Relaxed surfaces of TiNb15Co16Si4Ge12 (Pm)

Miller indices refer to the conventional cell with roughly a = 6.3 Å, b = 14.8 Å, c = 7.1 Å, beta = 90.1°. A slab's termination, or an adsorbate's site, needn't be the most stable one. Unless it was free, the lattice is the bulk crystal's, which may come from another functional.

A (100) slab (32 Co, 24 Ge, 30 Nb, 8 Si and 2 Ti atoms, net moment 16.1 μB), relaxed in r2SCAN with the first 36 atoms held:
96
Lattice="7.0694 0 0 0 14.8269 0 0 0 26.5941" pbc="T T F"
Si 6.264 0 11.096
Si 6.26 3.703 11.107
Si 6.259 7.413 11.1
Si 6.26 11.124 11.107
Ge 2.707 1.841 11.349
Ge 2.707 12.986 11.349
Ge 2.705 5.559 11.381
Ge 2.705 9.268 11.381
Co 4.033 0 11.925
Co 4.044 3.707 11.92
Co 4.043 7.413 11.922
Co 4.044 11.12 11.92
Nb 1.294 0 12.684
Nb 1.295 3.693 12.681
Nb 1.289 7.413 12.681
Nb 1.295 11.134 12.681
Nb 5.794 1.84 12.916
Nb 5.797 5.561 12.91
Nb 5.797 9.266 12.91
Nb 5.794 12.987 12.916
Co 3.108 1.861 13.678
Co 3.112 5.563 13.693
Co 3.112 9.264 13.693
Co 3.108 12.965 13.678
Ge 4.354 0 14.286
Ge 4.396 3.707 14.262
Ge 4.396 7.413 14.268
Ge 4.396 11.12 14.262
Ge 0.856 1.843 14.533
Ge 0.843 5.558 14.52
Ge 0.843 9.269 14.52
Ge 0.856 12.984 14.533
Co 6.639 0 15.127
Co 6.648 3.702 15.137
Co 6.645 7.413 15.136
Co 6.648 11.125 15.137
Ge 4.504 0 7.85
Co 3.048 1.854 7.844
Ge 4.529 3.708 7.834
Co 3.057 5.562 7.808
Ge 4.53 7.413 7.842
Co 3.057 9.265 7.808
Ge 4.529 11.119 7.834
Co 3.048 12.972 7.844
Ge 0.656 1.847 8.197
Ge 0.65 5.56 8.18
Ge 0.65 9.266 8.18
Ge 0.656 12.98 8.197
Co 6.613 0 8.938
Co 6.62 3.708 8.948
Co 6.623 7.413 8.943
Co 6.62 11.119 8.948
Ti 2.144 0 9.475
Nb 2.185 3.714 9.469
Nb 2.187 7.413 9.474
Nb 2.185 11.113 9.469
Nb 4.9 1.859 9.738
Nb 4.9 12.968 9.738
Nb 4.896 5.56 9.75
Nb 4.896 9.266 9.75
Co 0.42 1.856 10.608
Co 0.414 5.561 10.604
Co 0.414 9.266 10.604
Co 0.42 12.971 10.608
Ti 2.194 0 15.975
Nb 2.26 3.724 15.963
Nb 2.258 7.413 15.969
Nb 2.26 11.103 15.963
Nb 4.819 1.861 16.135
Nb 4.805 5.557 16.134
Nb 4.805 9.27 16.134
Nb 4.819 12.966 16.135
Co 0.446 1.853 16.853
Co 0.425 5.558 16.862
Co 0.425 9.268 16.862
Co 0.446 12.974 16.853
Si 6.325 0 17.285
Si 6.311 3.703 17.299
Si 6.308 7.413 17.295
Si 6.311 11.124 17.299
Ge 2.714 1.846 17.963
Ge 2.735 5.556 18.017
Ge 2.735 9.271 18.017
Ge 2.714 12.981 17.963
Co 4.203 0 18.081
Co 4.214 3.695 18.17
Co 4.207 7.413 18.163
Co 4.214 11.132 18.17
Nb 1.124 3.688 18.933
Nb 1.127 7.413 18.929
Nb 1.124 11.139 18.933
Nb 1.098 0 18.962
Nb 5.833 1.848 19.019
Nb 5.77 5.564 19.004
Nb 5.77 9.263 19.004
Nb 5.833 12.979 19.019
